Relaxed structures from a DFT study of O on S's site in free-standing monolayer 1T-PtS2

They can include metastable forms and reference structures, such as a clean host or a free molecule. Learned potentials proposed many of the starting structures, and made any amorphous part.

A slab (OPt25S49, charge -1, net moment 1 μB), relaxed in rev-vdW-DF2:
75
Lattice="17.756 0 0 -8.878 15.3771 0 0 0 18" pbc="T T F"
S 1.792 1.015 7.685
S 15.964 1.015 7.685
S 0 4.12 7.685
S 5.335 1.032 7.777
S 8.878 1.032 7.802
S 12.421 1.032 7.777
S 3.544 4.097 7.794
S 7.111 4.106 7.818
S 10.645 4.106 7.818
S 14.211 4.097 7.793
S -1.785 7.18 7.777
S 1.786 7.18 7.777
S 5.336 7.181 7.819
S 8.878 7.176 7.844
S 12.42 7.181 7.819
S -3.557 10.248 7.802
S 0 10.25 7.789
S 3.557 10.248 7.802
S 7.103 10.241 7.819
S 10.653 10.241 7.819
S -5.329 13.316 7.778
S -1.777 13.327 7.789
S 1.777 13.327 7.789
S 5.329 13.316 7.778
S 8.878 13.336 7.795
Pt 0 0.049 8.922
Pt -1.734 3.051 8.921
Pt 1.734 3.051 8.921
Pt 3.541 0.006 8.987
Pt 7.098 0.002 9.035
Pt 10.658 0.002 9.035
Pt 14.215 0.006 8.987
Pt 5.301 3.07 9.043
Pt 12.455 3.07 9.043
Pt -3.534 6.132 9.043
Pt 0 6.139 8.987
Pt 3.534 6.132 9.043
Pt -1.775 9.221 9.035
Pt 1.775 9.221 9.035
Pt -7.11 12.327 9.044
Pt -3.555 12.304 9.035
Pt 0 12.302 9.033
Pt 3.555 12.304 9.035
Pt 7.11 12.326 9.044
Pt 8.878 3.074 9.062
Pt 7.093 6.145 9.076
Pt 10.663 6.145 9.076
Pt -5.325 9.227 9.062
Pt 5.325 9.227 9.062
Pt 8.878 9.238 9.076
O 0 2.051 9.783
S 3.468 2.037 10.235
S 14.287 2.038 10.234
S -1.723 5.061 10.234
S 1.723 5.06 10.234
S -7.132 14.431 10.235
S 7.133 14.43 10.235
S 7.091 2.043 10.291
S 10.665 2.043 10.291
S 5.3 5.11 10.299
S 8.878 5.118 10.315
S 12.456 5.11 10.298
S -3.539 8.195 10.291
S 0 8.181 10.267
S 3.54 8.195 10.291
S 7.096 8.205 10.315
S 10.66 8.205 10.315
S -5.326 11.29 10.291
S -1.774 11.277 10.28
S 1.774 11.277 10.28
S 5.326 11.29 10.291
S 8.878 11.308 10.299
S -3.568 14.362 10.267
S 0 14.351 10.28
S 3.568 14.362 10.267

A slab (OPt25S49, charge -2), relaxed in rev-vdW-DF2:
75
Lattice="17.756 0 0 -8.878 15.3771 0 0 0 18" pbc="T T F"
S 1.791 1.016 7.709
S 15.966 1.015 7.708
S 0.001 4.118 7.706
S 5.332 1.029 7.781
S 8.878 1.027 7.795
S 12.425 1.027 7.78
S 3.558 4.106 7.777
S 7.125 4.108 7.795
S 10.63 4.108 7.794
S 14.197 4.105 7.773
S -1.78 7.179 7.779
S 1.782 7.179 7.779
S 5.343 7.192 7.795
S 8.877 7.176 7.823
S 12.412 7.192 7.794
S 7.097 10.229 7.795
S 10.658 10.228 7.795
S -3.553 10.251 7.794
S 0.001 10.25 7.785
S 3.553 10.25 7.795
S -5.328 13.321 7.781
S -1.776 13.327 7.786
S 1.777 13.327 7.786
S 5.327 13.32 7.78
S 8.877 13.319 7.779
Pt 0 0.031 8.931
Pt -1.749 3.06 8.929
Pt 1.75 3.06 8.93
Pt 3.541 0.006 8.997
Pt 7.098 0.002 9.034
Pt 10.658 0.002 9.033
Pt 14.216 0.006 8.996
Pt 5.301 3.07 9.039
Pt 8.878 3.073 9.05
Pt 12.456 3.07 9.037
Pt -3.533 6.13 9.036
Pt 0.001 6.138 8.995
Pt 3.534 6.131 9.039
Pt -5.325 9.227 9.049
Pt -1.775 9.222 9.032
Pt 1.776 9.222 9.033
Pt -7.111 12.328 9.04
Pt -3.555 12.304 9.033
Pt 0 12.301 9.031
Pt 3.555 12.304 9.034
Pt 7.111 12.326 9.04
Pt 7.088 6.143 9.056
Pt 10.668 6.142 9.055
Pt 5.325 9.227 9.05
Pt 8.878 9.243 9.056
O -0.002 2.053 9.782
S 3.465 2.034 10.249
S 14.291 2.034 10.246
S -1.719 5.06 10.245
S 1.721 5.06 10.246
S -7.131 14.435 10.25
S 7.132 14.432 10.248
S 7.099 2.043 10.288
S 10.658 2.044 10.286
S 5.299 5.109 10.287
S 8.878 5.119 10.292
S 12.457 5.11 10.283
S -3.543 8.201 10.286
S 0 8.189 10.271
S 3.543 8.201 10.288
S 7.096 8.205 10.294
S 10.659 8.204 10.292
S -5.323 11.283 10.287
S -1.773 11.278 10.279
S 1.773 11.278 10.28
S 5.324 11.283 10.288
S 8.878 11.308 10.288
S 0 14.349 10.28
S -3.562 14.358 10.273
S 3.561 14.358 10.272
